Relaxed structures: CuZn(110) on Mo2C(111) (ζ-Fe2N structure)

The metal film is strained to fit the substrate, and the learned potential PET-MAD placed it. DFT then relaxed the substrate's upper half and the film's two nearest planes, with the rest of the film rigid.

The strained film alone (48 Cu and 48 Zn atoms), relaxed in r2SCAN+rVV10:
96
Lattice="-10.1912 6.9775 0 -10.868 -6.9775 0 0 0 27.3505" pbc="T T F"
Zn -10.797 -5.095 15.532
Zn -12.422 -2.774 15.539
Zn -7.163 -2.764 15.543
Zn -14.076 -0.452 15.53
Zn -19.341 -0.45 15.535
Zn -8.819 -0.441 15.53
Zn -3.541 -0.433 15.533
Zn -15.731 1.876 15.536
Zn -10.479 1.863 15.501
Zn -5.202 1.876 15.53
Zn -12.092 4.203 15.527
Zn -6.838 4.203 15.521
Cu -8.165 -5.105 15.644
Cu -11.437 -0.465 15.641
Cu -16.706 -0.45 15.645
Cu -6.165 -0.448 15.643
Cu -13.098 1.888 15.645
Cu -7.845 1.894 15.64
Cu -9.465 4.217 15.649
Cu -13.428 -5.107 15.65
Cu -15.06 -2.776 15.655
Cu -9.805 -2.764 15.656
Cu -4.518 -2.767 15.66
Cu -0.908 -0.448 15.65
Cu -6.339 -3.945 17.649
Cu -2.729 -1.609 17.649
Cu -14.892 0.712 17.648
Cu -11.265 3.038 17.647
Cu -9.966 -6.266 17.651
Zn -14.262 -3.932 17.668
Cu -11.605 -3.94 17.657
Zn -8.981 -3.948 17.659
Cu -18.516 -1.62 17.658
Zn -15.907 -1.616 17.667
Cu -13.259 -1.603 17.65
Zn -10.634 -1.619 17.666
Cu -7.993 -1.607 17.652
Zn -5.376 -1.614 17.667
Zn -17.54 0.701 17.668
Zn -12.272 0.711 17.654
Cu -9.625 0.717 17.659
Zn -7.015 0.712 17.663
Cu -4.374 0.723 17.652
Zn -1.753 0.713 17.669
Zn -13.915 3.031 17.671
Zn -8.647 3.038 17.661
Cu -6.01 3.043 17.66
Zn -10.301 5.361 17.669
Zn -11.124 -5.336 19.704
Cu -8.492 -5.336 19.704
Cu -15.399 -3.01 19.704
Zn -12.766 -3.01 19.704
Cu -10.134 -3.01 19.704
Zn -7.502 -3.01 19.704
Cu -4.869 -3.01 19.704
Zn -19.673 -0.684 19.704
Cu -17.041 -0.684 19.704
Zn -14.409 -0.684 19.704
Cu -11.776 -0.684 19.704
Zn -9.144 -0.684 19.704
Cu -6.511 -0.684 19.704
Zn -3.879 -0.684 19.704
Cu -1.247 -0.684 19.704
Zn -16.051 1.642 19.704
Cu -13.418 1.642 19.704
Zn -10.786 1.642 19.704
Cu -8.154 1.642 19.704
Zn -5.521 1.642 19.704
Cu -2.889 1.642 19.704
Zn -12.428 3.968 19.704
Cu -9.796 3.968 19.704
Zn -7.163 3.968 19.704
Cu -10.303 -6.499 21.759
Zn -14.578 -4.173 21.759
Cu -11.945 -4.173 21.759
Zn -9.313 -4.173 21.759
Cu -6.681 -4.173 21.759
Zn -16.22 -1.847 21.759
Cu -13.588 -1.847 21.759
Zn -10.955 -1.847 21.759
Cu -8.323 -1.847 21.759
Zn -5.69 -1.847 21.759
Cu -3.058 -1.847 21.759
Zn -17.862 0.479 21.759
Cu -15.23 0.479 21.759
Zn -12.597 0.479 21.759
Cu -9.965 0.479 21.759
Zn -7.332 0.479 21.759
Cu -4.7 0.479 21.759
Zn -2.068 0.479 21.759
Zn -14.239 2.805 21.759
Cu -11.607 2.805 21.759
Zn -8.975 2.805 21.759
Cu -6.342 2.805 21.759
Zn -10.617 5.131 21.759
Cu -7.984 5.131 21.759

The substrate's slab alone (36 C and 72 Mo atoms), relaxed in r2SCAN+rVV10:
108
Lattice="-10.1912 6.9775 0 -10.868 -6.9775 0 0 0 27.3505" pbc="T T F"
Mo -18.311 0.836 5.5
Mo -11.291 0.836 5.5
Mo -4.271 0.836 5.5
C -13.7 -4.876 6.063
C -15.313 -1.649 6.086
C -8.293 -1.649 6.086
Mo -15.505 0.463 6.064
Mo -8.486 0.463 6.064
Mo -1.466 0.463 6.064
C -16.871 2.102 6.063
C -9.851 2.102 6.063
C -11.465 5.328 6.086
Mo -13.281 -1.49 6.278
Mo -6.261 -1.49 6.278
Mo -9.433 5.487 6.278
Mo -17.339 -1.716 6.608
Mo -10.319 -1.716 6.608
Mo -3.3 -1.716 6.608
C -10.26 -3.76 6.891
Mo -15.2 -3.595 6.91
Mo -8.18 -3.595 6.91
C -13.432 3.217 6.891
C -6.412 3.217 6.891
Mo -11.352 3.382 6.91
C -18.816 -0.235 7.039
C -11.796 -0.235 7.039
C -4.777 -0.235 7.039
Mo -12.305 -3.834 7.264
Mo -15.476 3.144 7.264
Mo -8.456 3.144 7.264
Mo -10.14 -5.774 7.472
Mo -13.312 1.203 7.472
Mo -6.292 1.203 7.472
Mo -17.332 0.91 8.03
Mo -10.313 0.91 8.03
Mo -3.293 0.91 8.03
Mo -15.2 -0.946 8.271
Mo -8.18 -0.946 8.271
Mo -11.351 6.031 8.271
Mo -12.301 -1.238 8.809
Mo -5.282 -1.238 8.809
Mo -8.453 5.739 8.809
Mo -10.09 -3.169 9.06
Mo -13.262 3.809 9.06
Mo -6.242 3.809 9.06
C -10.583 -6.785 9.286
C -12.168 -3.296 9.286
C -5.149 -3.296 9.286
C -13.754 0.193 9.286
C -6.734 0.193 9.286
C -8.32 3.682 9.286
Mo -14.247 -3.429 9.51
Mo -7.227 -3.429 9.51
Mo -10.399 3.549 9.51
Mo -11.98 -5.312 9.885
Mo -15.151 1.665 9.885
Mo -8.131 1.665 9.885
C -15.7 -2.022 10.085
C -8.68 -2.022 10.085
C -17.248 1.529 10.08
C -10.228 1.529 10.08
C -3.208 1.529 10.08
C -11.852 4.955 10.085
Mo -9.148 -5.609 10.325
Mo -12.319 1.368 10.325
Mo -5.3 1.368 10.325
Mo -17.116 -0.535 10.541
Mo -10.096 -0.535 10.541
Mo -3.076 -0.535 10.541
Mo -14.241 -0.851 11.072
Mo -7.221 -0.851 11.072
Mo -10.393 6.127 11.072
Mo -12.102 -2.686 11.32
Mo -5.082 -2.686 11.32
Mo -8.254 4.292 11.32
Mo -16.125 -2.995 11.905
Mo -9.105 -2.995 11.905
Mo -12.277 3.983 11.905
Mo -17.125 2.05 12.104
Mo -10.106 2.05 12.104
Mo -3.086 2.05 12.104
C -17.64 -1.544 12.305
C -10.621 -1.544 12.305
C -3.601 -1.544 12.305
Mo -11.062 -5.164 12.452
C -8.979 -5.006 12.481
Mo -14.233 1.814 12.452
Mo -7.213 1.814 12.452
C -12.15 1.971 12.481
C -5.13 1.971 12.481
Mo -19.119 -0.074 12.751
Mo -12.099 -0.074 12.751
Mo -5.079 -0.074 12.751
Mo -16.155 -0.296 13.077
Mo -9.135 -0.296 13.077
Mo -2.116 -0.296 13.077
C -12.555 -3.866 13.289
Mo -13.936 -2.245 13.29
Mo -6.916 -2.245 13.29
C -14.127 -0.138 13.263
C -7.107 -0.138 13.263
C -15.726 3.112 13.289
C -8.706 3.112 13.289
Mo -10.088 4.732 13.29
C -10.278 6.84 13.263
Mo -11.117 -2.603 13.858
Mo -4.097 -2.603 13.858
Mo -7.269 4.374 13.858

The strained film alone (48 Cu and 48 Zn atoms), relaxed in r2SCAN+rVV10:
96
Lattice="-10.1912 6.9775 0 -10.868 -6.9775 0 0 0 27.3505" pbc="T T F"
Zn -10.673 -5.438 15.997
Zn -12.315 -3.112 15.997
Zn -7.051 -3.112 15.997
Zn -19.222 -0.786 15.997
Zn -13.957 -0.786 15.997
Zn -8.693 -0.786 15.997
Zn -3.428 -0.786 15.997
Zn -15.6 1.54 15.997
Zn -10.335 1.54 15.997
Zn -5.07 1.54 15.997
Zn -11.977 3.866 15.997
Zn -6.712 3.866 15.997
Cu -14.948 -3.112 16.121
Cu -9.683 -3.112 16.121
Cu -16.59 -0.786 16.121
Cu -11.325 -0.786 16.121
Cu -6.06 -0.786 16.121
Cu -18.232 1.54 16.121
Cu -12.967 1.54 16.121
Cu -7.702 1.54 16.121
Cu -2.438 1.54 16.121
Cu -14.609 3.866 16.121
Cu -9.345 3.866 16.121
Cu -10.987 6.191 16.121
Zn -14.132 -4.279 18.138
Cu -11.5 -4.279 18.114
Zn -8.867 -4.279 18.138
Zn -15.774 -1.953 18.138
Cu -13.142 -1.953 18.114
Zn -10.509 -1.953 18.138
Cu -7.877 -1.953 18.114
Zn -5.244 -1.953 18.138
Cu -20.049 0.373 18.114
Zn -17.416 0.373 18.138
Cu -14.784 0.373 18.114
Zn -12.151 0.373 18.138
Cu -9.519 0.373 18.114
Zn -6.886 0.373 18.138
Cu -4.254 0.373 18.114
Zn -1.622 0.373 18.138
Cu -16.426 2.699 18.114
Zn -13.793 2.699 18.138
Cu -11.161 2.699 18.114
Zn -8.528 2.699 18.138
Cu -5.896 2.699 18.114
Cu -12.803 5.025 18.114
Zn -10.17 5.025 18.138
Cu -7.539 5.025 18.114
Zn -10.674 -5.438 20.176
Cu -14.948 -3.112 20.176
Zn -12.316 -3.112 20.176
Cu -9.684 -3.112 20.176
Zn -7.051 -3.112 20.176
Zn -19.223 -0.786 20.176
Cu -16.59 -0.786 20.176
Zn -13.958 -0.786 20.176
Cu -11.326 -0.786 20.176
Zn -8.693 -0.786 20.176
Cu -6.061 -0.786 20.176
Zn -3.428 -0.786 20.176
Cu -18.233 1.54 20.176
Zn -15.6 1.54 20.176
Cu -12.968 1.54 20.176
Zn -10.335 1.54 20.176
Cu -7.703 1.54 20.176
Zn -5.071 1.54 20.176
Cu -2.438 1.54 20.176
Cu -14.61 3.865 20.176
Zn -11.978 3.865 20.176
Cu -9.345 3.865 20.176
Zn -6.713 3.865 20.176
Cu -10.987 6.191 20.176
Zn -14.127 -4.275 22.231
Cu -11.495 -4.275 22.232
Zn -8.862 -4.275 22.231
Zn -15.769 -1.949 22.231
Cu -13.137 -1.949 22.232
Zn -10.505 -1.949 22.231
Cu -7.872 -1.949 22.232
Zn -5.24 -1.949 22.231
Cu -20.044 0.377 22.232
Zn -17.411 0.377 22.231
Cu -14.779 0.377 22.232
Zn -12.147 0.377 22.231
Cu -9.514 0.377 22.232
Zn -6.882 0.377 22.231
Cu -4.25 0.377 22.232
Zn -1.617 0.377 22.231
Cu -16.421 2.703 22.232
Zn -13.789 2.703 22.231
Cu -11.156 2.703 22.232
Zn -8.524 2.703 22.231
Cu -5.892 2.703 22.232
Cu -12.799 5.028 22.232
Zn -10.166 5.028 22.231
Cu -7.534 5.028 22.232
